Relaxed point defects in TiWC2 (P4/mmm)

Each is one defect in a periodic cell, named by the atoms that it adds and removes. Nearby atoms may have rearranged, and its site needn't be the most stable one. Unless it was free, the lattice is the bulk crystal's, which may come from another functional.

One interstitial H atom (C16HTi8W8), relaxed in r2SCAN with the lattice free:
33
Lattice="-6.1854 0.0091 -4.3281 0 6.1586 4.3152 0 6.1768 -4.3411" pbc="T T T"
W -4.624 4.786 -6.494
C -6.157 6.202 -6.491
H -4.624 6.801 -4.839
C -4.624 1.589 -4.338
Ti -6.183 3.102 -4.342
C -4.624 4.658 -4.332
Ti -2.966 6.121 -4.296
C -1.526 7.707 -4.334
C -4.624 7.782 -4.314
W -4.624 1.732 -2.323
C -3.091 0.025 -2.15
C -6.175 3.098 -2.176
C -3.072 3.098 -2.176
W -1.539 4.521 -2.165
W -4.624 4.756 -2.181
C -6.168 6.183 -2.168
C -3.08 6.183 -2.168
W -1.52 7.592 -2.172
C -6.168 9.262 -2.18
C -3.08 9.262 -2.18
W -1.523 10.689 -2.178
W -4.624 7.843 -2.086
Ti -3.061 3.103 0.003
C -4.624 4.633 -0.004
C -1.556 4.608 -0.001
Ti -0.097 6.112 0.032
Ti -6.16 6.167 -0.02
Ti -3.088 6.167 -0.02
C -1.537 7.698 -0.006
Ti -3.065 9.261 -0.027
Ti -0.002 9.27 -0.01
C -1.506 10.775 -0.014
W -1.542 7.583 2.156
